Relaxed point defects in ScY2Ga3O9 (P63cm)

Each is one defect in a periodic cell, named by the atoms that it adds and removes. Nearby atoms may have rearranged, and its site needn't be the most stable one. Unless it was free, the lattice is the bulk crystal's, which may come from another functional.

O in place of one Y atom (Ga18O55Sc6Y11, charge -5), loosely relaxed in r2SCAN:
90
Lattice="8.9238 5.1522 0 0 10.3043 0 0 0 11.5392" pbc="T T T"
Y 2.986 8.59 0.349
Y 2.867 1.774 0.415
Y 0.053 6.77 0.439
Y 5.98 13.729 0.396
Y 6.074 6.974 0.579
O 4.764 5.087 1.14
O 2.189 6.684 1.223
O 4.953 8.871 1.199
O 1.782 10.269 1.233
O 4.995 11.891 1.186
O 8.059 13.884 1.209
O 2.292 3.693 1.256
O 8.069 6.416 1.336
O 7.537 10.608 1.289
O 6.966 8.476 2.705
O 0.141 6.937 2.947
O 2.964 11.989 2.945
O 5.956 13.718 2.931
O 5.577 6.688 2.958
O 2.97 8.589 3.005
Ga 7.802 10.079 3.021
Ga 2.12 3.472 3.093
Ga 4.863 5.048 3.078
Ga 2.046 6.882 3.118
Ga 8.037 7.025 3.063
Ga 5.116 8.586 3.103
Ga 1.995 10.259 3.131
Ga 4.923 12.04 3.097
Ga 8.039 13.737 3.088
O 0.324 3.436 3.361
O 2.981 5.176 3.454
O 0.11 10.209 3.483
O 5.734 10.444 3.508
O 7.887 6.835 4.941
O 7.945 10.36 4.912
O 5.023 5.091 5.049
O 1.992 6.909 5.043
O 4.965 8.526 5.031
O 7.897 13.655 4.993
O 2.171 3.374 5.073
O 2.116 10.333 5.051
O 4.886 12.176 5.056
Sc 0.031 10.28 5.696
Sc 5.935 10.336 5.685
Sc 3.035 5.144 5.759
Y 0.052 3.435 5.879
Y 0.015 6.849 6.134
Y 5.986 6.867 6.139
Y 3.014 8.582 6.155
Y 3.008 12.03 6.244
Y 5.973 13.747 6.184
O 0.846 1.562 6.956
O 3.907 3.653 7.04
O 1.202 5.103 6.962
O 7.212 5.15 6.964
O 3.89 6.685 7.001
O 0.908 8.771 6.958
O 6.929 8.784 6.952
O 4.236 10.278 6.995
O 6.845 11.819 6.962
O 0.011 6.881 8.584
O 5.992 6.858 8.592
O 2.999 12.021 8.616
O 0.029 3.436 8.715
O 2.988 8.585 8.669
O 6.003 13.752 8.666
Ga 0.944 1.705 8.865
Ga 3.987 3.465 8.886
Ga 1.044 5.116 8.872
Ga 6.995 5.171 8.876
Ga 4.015 6.838 8.9
Ga 0.976 8.597 8.867
Ga 6.992 8.629 8.882
Ga 4.023 10.316 8.882
Ga 6.962 12 8.857
O 3.044 5.153 9.115
O 5.971 10.351 9.108
O 8.908 15.416 9.089
O 1.102 1.6 10.684
O 4.02 3.334 10.717
O 1.045 5.322 10.688
O 1.017 8.515 10.734
O 6.784 8.538 10.72
O 3.894 10.338 10.726
O 7.021 12.101 10.713
O 6.881 5.206 10.752
O 4.074 6.938 10.755
Sc 0.01 0.038 11.521
Sc 2.982 5.131 11.506
Sc 5.977 10.299 11.518

O in place of one Y atom (Ga18O55Sc6Y11, charge +2, atomic moments summing to 2.6 μB), loosely relaxed in r2SCAN:
90
Lattice="8.9238 5.1522 0 0 10.3043 0 0 0 11.5392" pbc="T T T"
O 0.003 2.618 0.336
Y 2.974 1.753 0.449
Y 0.017 6.706 0.42
Y 5.962 6.931 0.389
Y 2.965 8.579 0.44
Y 5.952 13.736 0.412
O 8.26 6.798 1.109
O 4.76 5.185 1.237
O 2.117 6.678 1.243
O 5.041 8.797 1.23
O 1.725 10.323 1.19
O 5.047 11.819 1.235
O 8.072 13.888 1.231
O 2.137 3.746 1.277
O 7.554 10.225 1.301
O 6.096 6.883 2.828
O 2.943 1.77 2.891
O 2.961 8.614 2.92
O 8.894 11.951 2.891
O 5.961 13.733 2.903
Ga 4.965 5.153 3.12
Ga 2.012 6.838 3.122
O 8.922 8.589 3.125
Ga 4.983 8.651 3.109
Ga 1.921 10.326 3.096
Ga 4.978 12.015 3.125
Ga 7.934 13.746 3.122
Ga 1.96 3.497 3.17
Ga 7.967 6.934 3.248
Ga 7.934 10.263 3.203
O 8.867 5.229 3.33
O 3 5.153 3.423
O 5.975 10.327 3.404
O 1.974 3.404 5.037
O 5.058 5.179 5
O 1.935 6.922 5
O 4.947 8.526 4.985
O 2.023 10.31 4.97
O 4.924 12.09 4.999
O 7.922 13.685 4.994
O 7.87 6.913 5.099
O 7.977 10.34 5.067
Sc 8.916 5.148 5.748
Sc 2.99 5.163 5.766
Sc 5.946 10.325 5.782
Y 2.975 1.73 6.155
Y 5.952 3.446 6.207
Y -0.001 3.458 6.167
Y 0.008 6.872 6.232
Y 5.949 6.874 6.244
Y 2.972 8.592 6.154
O 0.88 1.512 6.927
O 3.864 3.608 7.039
O 1.242 5.147 7.028
O 3.847 6.686 7.008
O 0.878 8.803 7.022
O 6.818 8.815 7.024
O 4.158 10.335 7.02
O 6.813 11.845 7.036
O 7.199 5.135 7.063
O 0.006 3.402 8.681
O 0.005 6.842 8.721
O 5.971 6.881 8.729
O 2.977 8.586 8.707
Ga 0.923 1.718 8.77
O 2.843 1.744 8.833
O 5.955 3.452 8.77
Ga 3.945 3.48 8.924
Ga 1.045 5.118 8.913
Ga 6.977 5.166 8.932
Ga 3.962 6.864 8.896
Ga 1.012 8.582 8.889
Ga 6.937 8.641 8.894
Ga 3.944 10.306 8.902
Ga 6.917 11.999 8.924
O 3.008 5.178 9.199
O 5.898 10.311 9.198
O 0.106 0.063 9.265
O 3.987 3.381 10.811
O 1.003 5.134 10.795
O 6.931 5.169 10.819
O 4.037 6.962 10.784
O 1.01 8.431 10.77
O 6.926 8.592 10.771
O 3.834 10.338 10.785
O 6.972 12.045 10.811
O 0.788 1.896 10.975
Sc 3 5.202 11.494
Sc 0.021 10.085 11.499
Sc 5.873 10.302 11.467

O in place of one Y atom (Ga18O55Sc6Y11, charge -2, atomic moments summing to 0.9 μB), loosely relaxed in r2SCAN:
90
Lattice="8.9238 5.1522 0 0 10.3043 0 0 0 11.5392" pbc="T T T"
Sc 2.917 5.125 0.001
Sc 5.957 10.318 0.005
Y 2.845 1.784 0.441
Y 5.942 3.432 0.433
Y 0.001 6.734 0.447
Y 5.986 6.939 0.423
Y 2.978 8.587 0.394
O 8.107 7.953 0.842
O 1.745 10.251 1.243
O 4.999 11.851 1.238
O 8.058 13.934 1.234
O 2.211 3.702 1.307
O 4.785 5.194 1.254
O 8.252 6.609 1.298
O 2.126 6.69 1.261
O 5.028 8.798 1.265
O 7.547 10.432 1.309
O 6.042 6.906 2.911
O 5.951 13.727 2.945
O 2.922 1.686 2.961
O 0.034 6.864 2.962
O 2.972 8.59 2.984
Ga 1.967 3.487 3.108
Ga 4.948 5.159 3.118
Ga 2.007 6.854 3.139
Ga 4.966 8.621 3.138
Ga 1.941 10.298 3.126
Ga 7.882 10.273 3.105
Ga 4.929 11.985 3.108
Ga 7.958 13.75 3.104
Ga 7.963 6.89 3.238
O 8.902 8.574 3.211
O 8.905 5.181 3.43
O 3.003 5.195 3.471
O 5.891 10.299 3.472
O 1.997 3.39 5.012
O 5.063 5.186 4.997
O 1.938 6.934 5.032
O 4.934 8.488 5.021
O 2.036 10.305 5.022
O 7.96 10.35 5.009
O 4.898 12.097 4.997
O 7.911 13.681 4.993
O 7.872 6.886 5.1
Sc 2.988 5.163 5.742
Sc 5.932 10.318 5.74
Sc 8.921 15.44 5.768
Y 0.003 3.451 6.112
Y 2.979 1.727 6.197
Y 5.95 3.438 6.159
Y 2.978 8.584 6.186
Y 8.915 12.022 6.192
Y 5.947 6.866 6.251
O 0.869 1.525 7.002
O 3.878 3.652 6.981
O 1.224 5.141 6.996
O 7.17 5.117 7.002
O 3.837 6.672 7.006
O 0.889 8.785 6.987
O 6.834 8.811 6.989
O 4.193 10.295 6.992
O 6.8 11.844 6.981
O 3.004 1.741 8.631
O 5.956 6.844 8.648
O 8.896 12.032 8.626
O 5.949 3.446 8.702
O 2.978 8.584 8.686
O 8.917 8.589 8.665
Ga 0.956 1.696 8.883
Ga 3.963 3.462 8.891
Ga 1.034 5.13 8.897
Ga 6.957 5.14 8.901
Ga 3.96 6.83 8.909
Ga 0.972 8.577 8.876
Ga 6.948 8.654 8.869
Ga 4.002 10.33 8.902
Ga 6.925 12.017 8.887
O 3.026 5.136 9.142
O 5.945 10.369 9.135
O 8.883 15.382 9.129
O 1.098 1.565 10.692
O 1.019 5.298 10.714
O 1.029 8.478 10.75
O 6.739 8.554 10.682
O 3.996 3.369 10.773
O 6.895 5.189 10.795
O 4.031 6.924 10.781
O 3.884 10.322 10.77
O 6.983 12.104 10.768
Sc 0.068 10.232 11.406

O in place of one Y atom (Ga18O55Sc6Y11, charge -4, atomic moments summing to 0.9 μB), loosely relaxed in r2SCAN:
90
Lattice="8.9238 5.1522 0 0 10.3043 0 0 0 11.5392" pbc="T T T"
Y 2.881 1.789 0.402
Y 2.975 8.594 0.356
Y 6.003 13.742 0.386
Y 0.041 6.709 0.465
Y 6.074 6.996 0.562
O 4.781 5.085 1.175
O 2.179 6.683 1.241
O 4.958 8.945 1.191
O 1.779 10.296 1.234
O 5.022 11.9 1.198
O 8.093 13.848 1.218
O 2.305 3.701 1.269
O 8.029 6.363 1.343
O 7.563 10.438 1.299
O 5.307 6.829 2.775
O 6.879 8.242 2.803
O 5.984 13.732 2.937
O 0.1 6.875 2.974
O 2.956 8.618 2.973
O 2.977 12.005 2.953
Ga 2.108 3.487 3.094
Ga 4.88 5.051 3.087
Ga 2.038 6.863 3.119
Ga 8.206 6.93 3.075
Ga 4.971 8.703 3.099
Ga 7.783 10.034 3.064
Ga 2.004 10.292 3.127
Ga 4.952 12.046 3.094
Ga 8.032 13.729 3.09
O 0.269 3.442 3.266
O 2.992 5.169 3.471
O 0.109 10.248 3.474
O 5.805 10.437 3.493
O 7.95 10.312 4.949
O 5.077 5.143 4.992
O 7.906 6.837 4.967
O 2.006 6.934 5.025
O 4.941 8.542 5.024
O 2.115 10.328 5.042
O 4.899 12.173 5.03
O 7.92 13.67 4.989
O 2.12 3.374 5.054
Sc 3.03 5.155 5.748
Sc 0.036 10.286 5.727
Sc 5.943 10.335 5.708
Y 0.044 3.429 5.997
Y 0.024 6.845 6.116
Y 5.99 6.883 6.165
Y 3.007 8.587 6.187
Y 3.012 12.041 6.221
Y 5.988 13.754 6.17
O 0.872 1.535 6.97
O 3.922 3.669 7.005
O 1.238 5.124 6.958
O 7.206 5.153 6.972
O 3.893 6.68 6.99
O 0.901 8.766 6.969
O 6.889 8.799 6.964
O 4.232 10.299 6.996
O 6.85 11.83 6.956
O 3.005 1.745 8.614
O 0.025 3.441 8.641
O 0.015 6.867 8.585
O 5.988 6.865 8.601
O 2.999 8.587 8.667
O 6.009 13.743 8.658
Ga 0.966 1.704 8.874
Ga 4.003 3.471 8.873
Ga 1.052 5.13 8.87
Ga 6.998 5.168 8.877
Ga 4.013 6.84 8.9
Ga 0.98 8.589 8.877
Ga 6.971 8.635 8.885
Ga 4.023 10.335 8.882
Ga 6.972 12.002 8.863
O 3.05 5.153 9.115
O 5.97 10.364 9.113
O 8.921 15.415 9.102
O 1.093 1.623 10.694
O 4.042 3.352 10.715
O 6.883 5.201 10.745
O 1.055 5.298 10.689
O 1.015 8.496 10.743
O 6.797 8.545 10.712
O 3.884 10.35 10.723
O 7.04 12.09 10.731
O 4.069 6.935 10.765
Sc 0.021 0.029 11.506
Sc 2.982 5.13 11.501
Sc 5.977 10.299 11.507

O in place of one Sc atom (Ga18O55Sc5Y12, charge +1, atomic moments summing to 1.7 μB), loosely relaxed in r2SCAN:
90
Lattice="8.9238 5.1522 0 0 10.3043 0 0 0 11.5392" pbc="T T T"
Sc 5.957 10.307 0.002
Y 0.055 3.481 0.349
Y 2.997 1.783 0.35
Y 5.966 6.837 0.37
Y 0.006 6.907 0.408
Y 2.945 8.582 0.371
Y 5.987 13.759 0.408
O 0.122 0.2 0.686
O 8.35 6.465 1.21
O 5.063 8.761 1.232
O 7.71 10.301 1.234
O 1.432 10.461 1.209
O 5.077 11.823 1.234
O 2.12 3.662 1.271
O 4.734 5.164 1.265
O 2.113 6.676 1.264
O 8.014 13.871 1.359
O 6.117 6.86 2.832
O 2.89 8.722 2.832
O 8.875 8.496 2.87
O 2.931 11.928 2.87
O 8.915 11.99 2.975
O 5.936 13.711 2.975
Ga 1.991 3.438 3.129
Ga 4.948 5.132 3.13
Ga 1.978 6.844 3.13
Ga 4.995 8.642 3.092
Ga 7.899 10.281 3.116
Ga 4.965 11.975 3.116
Ga 7.928 13.722 3.212
Ga 7.983 6.829 3.266
Ga 1.931 10.323 3.266
O 5.956 10.305 3.427
O 2.977 5.145 3.457
O 0.003 10.3 3.491
O 4.9 8.475 4.949
O 1.927 3.326 4.992
O 5.072 5.18 4.996
O 1.96 6.975 4.996
O 8.021 10.265 5
O 4.891 12.074 5
O 7.918 6.912 5.119
O 2.037 10.308 5.119
O 7.907 13.686 5.07
Sc 2.984 5.157 5.734
Sc 5.95 10.295 5.743
Sc 0.001 10.292 5.849
Y 0.003 3.447 6.239
Y 0.006 6.844 6.194
Y 5.942 6.87 6.232
Y 2.989 8.573 6.23
Y 2.996 12.025 6.238
Y 5.935 13.726 6.196
O 3.843 3.67 6.994
O 1.267 5.157 6.994
O 3.845 6.646 7.007
O 6.803 8.8 7
O 4.23 10.285 7
O 6.818 11.797 6.988
O 0.879 1.508 7.09
O 7.173 5.138 7.073
O 0.875 8.772 7.069
O 5.93 6.905 8.691
O 3.027 8.58 8.69
O 8.898 8.657 8.673
O 3.058 12.028 8.672
O 8.905 11.974 8.668
O 5.928 13.692 8.667
Ga 1.042 1.79 8.924
Ga 3.966 3.476 8.894
Ga 6.88 5.136 8.928
Ga 1.037 5.167 8.894
Ga 3.961 6.848 8.904
Ga 1.023 8.517 8.927
Ga 6.921 8.622 8.901
Ga 4.016 10.299 8.901
Ga 6.92 11.973 8.889
O 0.016 10.308 9.082
O 2.99 5.168 9.213
O 5.946 10.288 9.225
O 1.182 2.036 10.693
O 6.711 5.15 10.729
O 1.112 8.385 10.73
O 4.022 3.403 10.788
O 0.945 5.18 10.787
O 4.018 6.95 10.806
O 7.002 8.502 10.802
O 3.871 10.311 10.802
O 6.979 12.078 10.776
Sc 2.992 5.172 11.537

O in place of one Sc atom (Ga18O55Sc5Y12, charge -1), loosely relaxed in r2SCAN:
90
Lattice="8.9238 5.1522 0 0 10.3043 0 0 0 11.5392" pbc="T T T"
Y 5.96 6.842 0.331
Y 5.954 3.445 0.417
Y 0.004 6.996 0.398
Y 2.952 8.593 0.427
Y 8.911 8.767 0.463
Y 2.985 11.99 0.515
O 8.19 6.689 1.071
O 5.106 8.773 1.239
O 2.085 3.645 1.255
O 4.713 5.175 1.269
O 2.093 6.646 1.264
O 7.688 10.374 1.265
O 5.068 11.811 1.264
O 7.934 13.832 1.325
O 1.977 10.283 1.363
O 6.119 6.842 2.843
O 8.874 8.527 2.897
O 2.999 1.777 3.008
O 5.89 3.432 3.011
O 0.039 6.84 3.015
O 3.039 8.491 3.02
Ga 2.016 3.46 3.138
Ga 4.949 5.134 3.136
Ga 2.021 6.814 3.149
Ga 5.015 8.596 3.113
Ga 7.892 10.336 3.142
Ga 7.933 13.741 3.143
Ga 8.002 6.817 3.218
Ga 1.996 10.264 3.166
Ga 4.966 12.018 3.15
O 0 0.015 3.431
O 5.946 10.317 3.444
O 2.989 5.128 3.456
O 1.907 3.379 5.013
O 5.044 5.19 5.017
O 1.961 6.898 5.048
O 4.98 8.489 5.005
O 2.056 10.271 5.02
O 8.014 10.266 5.01
O 4.913 12.067 5.035
O 7.894 13.675 5.02
O 7.897 6.915 5.078
Sc 5.955 10.302 5.748
Sc 2.977 5.147 5.757
Sc 8.915 15.427 5.777
Y 2.959 1.71 6.179
Y 0.002 3.427 6.224
Y 0.003 6.847 6.193
Y 3.002 8.561 6.191
Y 5.929 13.719 6.196
Y 5.96 6.87 6.252
O 0.867 1.487 6.966
O 3.812 3.613 7.014
O 1.233 5.128 7.022
O 7.148 5.118 7.024
O 3.853 6.635 7.014
O 0.894 8.757 7.004
O 6.845 8.821 7.019
O 4.197 10.334 6.999
O 6.823 11.793 6.969
O 3.033 8.602 8.627
O 8.879 11.975 8.645
O 5.9 13.647 8.628
O 2.862 1.69 8.75
O 0.02 3.369 8.726
O 5.957 6.937 8.667
Ga 0.901 1.6 8.856
Ga 3.93 3.452 8.915
Ga 6.973 5.109 8.917
Ga 1.033 5.161 8.9
Ga 3.963 6.866 8.902
Ga 0.968 8.614 8.908
Ga 6.922 8.625 8.905
Ga 3.973 10.296 8.897
Ga 6.905 11.968 8.875
O 8.901 15.428 9.1
O 2.985 5.168 9.202
O 5.929 10.296 9.189
O 6.456 5.106 10.65
O 1.21 8.274 10.668
O 3.926 3.34 10.786
O 0.928 5.154 10.77
O 4.018 6.944 10.775
O 7.002 8.567 10.791
O 3.896 10.321 10.78
O 6.961 12.078 10.761
O 0.91 1.752 10.894
Sc 2.99 5.174 11.522
O 8.819 5.982 11.483
Sc 5.929 10.325 11.525

O in place of one Sc atom (Ga18O55Sc5Y12, charge -3), loosely relaxed in r2SCAN:
90
Lattice="8.9238 5.1522 0 0 10.3043 0 0 0 11.5392" pbc="T T T"
Sc 5.937 10.304 0.008
Y 2.913 1.696 0.444
Y -0.001 6.921 0.437
Y 8.92 8.527 0.433
Y 2.903 8.602 0.442
Y 5.956 3.462 0.455
Y 5.952 6.838 0.455
O 2.099 3.656 1.31
O 4.668 5.149 1.339
O 2.099 6.644 1.312
O 7.943 6.809 1.336
O 5.056 8.792 1.268
O 1.907 10.305 1.347
O 7.692 10.3 1.261
O 5.06 11.815 1.269
O 7.944 13.795 1.337
O 2.989 1.761 3.048
O 5.9 3.442 3.039
O 0.023 3.462 3.039
O 0.023 6.833 3.039
O 5.9 6.858 3.039
O 2.987 8.536 3.049
Ga 4.961 8.592 3.148
Ga 7.911 10.3 3.137
Ga 4.963 12.011 3.149
Ga 2.002 3.476 3.175
Ga 4.912 5.15 3.193
Ga 2.001 6.821 3.176
Ga 7.942 6.842 3.161
Ga 1.96 10.303 3.166
Ga 7.942 13.761 3.161
O 2.976 5.149 3.52
O 0.003 10.301 3.486
O 5.939 10.3 3.45
O 4.945 8.52 5.045
O 7.991 10.302 5.029
O 4.946 12.085 5.045
O 1.956 3.382 5.062
O 5.049 5.15 5.078
O 1.955 6.917 5.062
O 7.901 6.907 5.057
O 2.055 10.305 5.054
O 7.899 13.696 5.056
Sc 5.955 10.302 5.749
Sc 2.985 5.15 5.799
Sc 0.021 10.302 5.816
Y 0 3.449 6.194
Y 0.002 6.852 6.195
Y 5.96 6.872 6.227
Y 3 8.573 6.192
Y 3.004 12.033 6.194
Y 5.958 13.732 6.229
O 0.911 1.576 7.006
O 3.852 3.662 7.028
O 1.246 5.149 7.028
O 3.851 6.64 7.024
O 0.911 8.726 7.007
O 6.826 8.809 6.996
O 4.222 10.301 6.987
O 6.825 11.794 6.994
O 7.203 5.15 7.111
O 5.911 6.957 8.63
O 3.085 8.577 8.618
O 8.894 8.635 8.635
O 3.087 12.03 8.619
O 8.892 11.969 8.631
O 5.916 13.65 8.634
Ga 1.119 1.825 8.909
Ga 3.973 3.454 8.947
Ga 1.012 5.151 8.936
Ga 3.971 6.848 8.945
Ga 1.12 8.472 8.908
Ga 6.928 8.626 8.897
Ga 4.018 10.303 8.89
Ga 6.929 11.977 8.896
Ga 6.764 5.154 8.976
O 0.656 10.301 9.056
O 2.982 5.152 9.212
O 5.953 10.303 9.184
O 8.366 5.187 9.923
O 1.247 2.176 10.672
O 6.069 5.152 10.659
O 1.237 8.122 10.671
O 3.967 3.333 10.813
O 0.907 5.148 10.801
O 3.967 6.972 10.811
O 6.954 8.531 10.776
O 3.897 10.301 10.767
O 6.959 12.074 10.774
Sc 2.979 5.152 11.534

O in place of one Sc atom (Ga18O55Sc5Y12, charge -5), loosely relaxed in r2SCAN:
90
Lattice="8.9238 5.1522 0 0 10.3043 0 0 0 11.5392" pbc="T T T"
Sc 2.998 5.137 0.004
Y 6.085 6.825 0.016
Sc 5.957 10.318 0.052
Y 0.021 3.373 0.412
Y 0.027 6.904 0.435
Y 2.951 11.969 0.435
Y 2.98 8.552 0.491
Y 5.976 13.743 0.498
O 2.131 3.622 1.31
O 4.805 5.237 1.285
O 2.115 6.612 1.332
O 7.844 6.842 1.316
O 5.131 8.673 1.27
O 1.933 10.277 1.346
O 7.75 10.308 1.301
O 5.07 11.805 1.309
O 7.974 13.778 1.345
O 2.997 1.738 3.028
O 0.052 3.422 3.004
O 5.895 3.428 3.017
O 3.014 8.533 3.041
O 0.035 6.839 3.074
Ga 5.012 8.545 3.134
Ga 2.013 3.432 3.187
Ga 4.961 5.164 3.169
Ga 2.023 6.814 3.17
Ga 7.92 6.84 3.16
Ga 1.966 10.303 3.168
Ga 7.945 10.283 3.153
Ga 4.96 11.998 3.189
Ga 7.946 13.755 3.166
O 5.941 6.838 3.261
O 3.007 5.112 3.489
O 5.961 10.291 3.462
O 8.922 15.452 3.46
O 1.958 6.918 5.014
O 4.924 8.527 5.038
O 8.033 10.247 5.024
O 7.866 13.71 5.049
O 1.953 3.319 5.077
O 5.049 5.088 5.084
O 7.955 6.907 5.086
O 2.03 10.337 5.056
O 4.915 12.064 5.074
Sc 2.985 5.124 5.765
Sc 5.968 10.262 5.764
Sc 8.923 15.454 5.821
Y 0.014 6.846 6.169
Y 5.914 6.866 6.24
Y 2.975 8.572 6.18
Y 0.031 3.444 6.292
Y 2.988 12.002 6.331
Y 5.936 13.7 6.288
O 3.757 6.634 6.946
O 3.819 3.655 7.045
O 1.289 5.215 6.971
O 0.891 8.722 6.966
O 6.851 8.754 6.975
O 4.23 10.241 6.969
O 6.877 11.741 6.953
O 7.15 5.154 7.106
O 0.874 1.505 7.158
O 5.615 7.131 8.608
O 2.996 8.603 8.617
O 8.92 8.874 8.597
O 5.889 13.49 8.587
O 3.212 11.958 8.657
O 8.896 11.975 8.654
Ga 1.049 5.191 8.932
Ga 3.84 6.856 8.896
Ga 1.052 8.479 8.941
Ga 6.977 8.537 8.914
Ga 4.059 10.275 8.904
Ga 6.913 11.92 8.897
Ga 4.005 3.377 8.964
Ga 7.215 5.207 8.984
Ga 0.679 1.586 9.06
O 5.956 10.289 9.146
O 2.982 5.127 9.208
O 0.158 10.022 9.184
O 7.802 6.896 9.504
O 6.375 4.917 10.554
O 1.321 2.114 10.666
O 1.309 8.09 10.717
O 4.006 3.36 10.846
O 0.958 5.148 10.838
O 3.951 6.904 10.807
O 6.973 8.758 10.847
O 3.937 10.241 10.813
O 6.981 12.049 10.805

O in place of one Sc atom (Ga18O55Sc5Y12, charge +2, atomic moments summing to 0.8 μB), loosely relaxed in r2SCAN:
90
Lattice="8.9238 5.1522 0 0 10.3043 0 0 0 11.5392" pbc="T T T"
Sc 2.987 5.164 0.004
Sc 5.957 10.306 0.002
Y 2.999 1.779 0.342
Y 0.051 3.478 0.346
Y 5.96 3.453 0.385
Y 5.949 6.839 0.359
Y 0.022 6.881 0.382
Y 2.959 8.566 0.36
O 0.083 0.133 0.671
O 8.334 6.359 1.167
O 5.065 8.759 1.234
O 7.714 10.304 1.233
O 1.348 10.398 1.165
O 5.077 11.827 1.232
O 2.116 3.652 1.268
O 4.732 5.157 1.27
O 2.11 6.671 1.269
O 8.085 13.984 1.325
O 6.145 6.852 2.815
O 8.865 8.469 2.842
O 2.871 8.741 2.814
O 2.916 11.905 2.842
O 8.874 12.057 2.919
O 6.015 13.71 2.918
Ga 1.99 3.435 3.123
Ga 4.957 5.138 3.124
Ga 1.979 6.858 3.124
Ga 4.999 8.647 3.088
Ga 7.885 10.293 3.105
Ga 4.98 11.971 3.105
Ga 7.944 13.748 3.245
Ga 7.978 6.847 3.32
Ga 1.958 10.326 3.322
O 5.956 10.305 3.421
O 0.021 0.018 3.461
O 2.977 5.147 3.455
O 4.896 8.471 4.938
O 1.922 3.317 4.981
O 5.091 5.171 4.979
O 1.942 6.99 4.979
O 8.038 10.277 4.977
O 4.891 12.094 4.977
O 7.924 13.713 5.095
O 7.921 6.909 5.154
O 2.034 10.309 5.156
Sc 2.983 5.155 5.723
Sc 5.952 10.299 5.744
Sc 0.005 10.302 5.898
Y 0.005 3.455 6.245
Y 0.007 6.852 6.203
Y 5.94 6.872 6.238
Y 2.993 8.574 6.239
Y 2.999 12.032 6.247
Y 5.94 13.73 6.203
O 3.845 3.675 6.988
O 1.27 5.162 6.988
O 3.841 6.639 7
O 6.803 8.808 7.004
O 4.236 10.293 7.004
O 6.818 11.797 6.99
O 0.887 1.526 7.102
O 7.164 5.142 7.085
O 0.882 8.77 7.086
O 5.92 6.906 8.702
O 3.031 8.575 8.701
O 8.906 8.66 8.688
O 3.054 12.039 8.69
O 8.909 11.972 8.683
O 5.922 13.695 8.681
Ga 1.042 1.798 8.939
Ga 3.966 3.477 8.892
Ga 6.871 5.14 8.937
Ga 1.035 5.167 8.892
Ga 3.956 6.841 8.902
Ga 1.026 8.519 8.937
Ga 6.922 8.625 8.905
Ga 4.019 10.302 8.905
Ga 6.922 11.975 8.894
O 0.008 0.006 9.082
O 2.984 5.16 9.214
O 5.951 10.294 9.236
O 1.158 1.997 10.721
O 6.707 5.143 10.741
O 1.115 8.37 10.739
O 4.014 3.397 10.798
O 0.944 5.167 10.798
O 4.011 6.936 10.811
O 7.002 8.499 10.808
O 3.87 10.307 10.807
O 6.985 12.088 10.789

O in place of one Sc atom (Ga18O55Sc5Y12, charge -2, atomic moments summing to 0.9 μB), loosely relaxed in r2SCAN:
90
Lattice="8.9238 5.1522 0 0 10.3043 0 0 0 11.5392" pbc="T T T"
Y 6 3.464 0.403
Y 5.951 6.838 0.398
Y 0.005 6.914 0.41
Y 2.916 8.599 0.413
Y 8.885 8.581 0.461
Y 3.051 11.994 0.567
O 5.06 8.782 1.249
O 2.073 3.608 1.258
O 4.701 5.13 1.262
O 2.096 6.634 1.262
O 1.947 10.316 1.343
O 7.714 10.29 1.256
O 5.13 11.817 1.279
O 7.959 13.777 1.326
O 7.894 6.877 1.396
O 3.029 1.775 3.029
O 5.9 3.448 3.023
O 0.037 3.467 3.033
O 0.036 6.82 3.016
O 5.872 6.838 3.023
O 2.98 8.505 3.009
Ga 4.954 8.579 3.132
Ga 7.926 10.306 3.142
Ga 7.935 13.748 3.145
Ga 2.004 3.466 3.153
Ga 4.907 5.134 3.156
Ga 1.995 6.811 3.153
Ga 7.922 6.849 3.199
Ga 1.959 10.274 3.152
Ga 5.01 12.007 3.159
O 5.959 10.285 3.448
O 2.969 5.135 3.457
O 8.912 5.152 3.461
O 1.956 3.381 5.043
O 7.867 6.917 5.049
O 4.924 8.525 5.038
O 2.059 10.276 5.014
O 7.997 10.297 5.035
O 4.951 12.068 5.04
O 7.893 13.661 5.027
O 5.005 5.14 5.061
O 1.953 6.898 5.056
Sc 8.914 15.427 5.746
Sc 2.974 5.139 5.775
Sc 5.954 10.293 5.751
Y 5.929 6.865 6.219
Y 2.982 8.575 6.207
Y 8.92 8.584 6.173
Y 2.994 12.013 6.152
Y 8.921 11.999 6.208
Y 5.945 13.726 6.219
O 0.886 1.503 6.904
O 3.836 3.62 7.022
O 1.222 5.116 7.027
O 7.158 5.143 7.014
O 3.83 6.645 7.027
O 0.88 8.762 7.007
O 6.839 8.8 7.002
O 4.209 10.313 6.993
O 6.818 11.793 6.989
O 5.939 6.922 8.647
O 3.023 8.613 8.645
O 2.945 11.993 8.646
O 8.884 11.966 8.644
O 5.937 13.67 8.649
O -0.001 3.355 8.688
Ga 0.973 1.631 8.762
Ga 3.954 3.441 8.913
Ga 1.019 5.136 8.91
Ga 7.001 5.147 8.917
Ga 3.951 6.853 8.915
Ga 0.97 8.615 8.915
Ga 6.917 8.603 8.892
Ga 3.996 10.302 8.894
Ga 6.917 11.965 8.884
O 0.023 10.307 9.041
O 2.978 5.143 9.203
O 5.939 10.292 9.175
O 1.212 1.806 10.693
O 6.544 5.142 10.667
O 1.17 8.253 10.674
O 3.956 3.323 10.78
O 0.906 5.096 10.771
O 3.987 6.931 10.778
O 6.962 8.555 10.774
O 3.909 10.327 10.781
O 6.97 12.057 10.764
O 0.019 1.112 11.108
Sc 2.97 5.141 11.523
Sc 5.949 10.293 11.533
